Relaxed surfaces of LaOI (P4/nmm)

Miller indices refer to the conventional cell with roughly a = 4.2 Å, c = 9.4 Å. A slab's termination, or an adsorbate's site, needn't be the most stable one. Unless it was free, the lattice is the bulk crystal's, which may come from another functional.

A (001) slab (4 I, 4 La and 4 O atoms), relaxed in r2SCAN:
12
Lattice="4.1647 0 0 0 4.1647 0 0 0 31.3556" pbc="T T F"
I 3.124 3.124 7.82
La 1.041 1.041 9.717
O 3.124 1.041 10.903
O 1.041 3.124 10.903
La 3.124 3.124 12.089
I 1.041 1.041 13.986
I 3.124 3.124 17.37
La 1.041 1.041 19.267
O 3.124 1.041 20.453
O 1.041 3.124 20.453
La 3.124 3.124 21.639
I 1.041 1.041 23.536
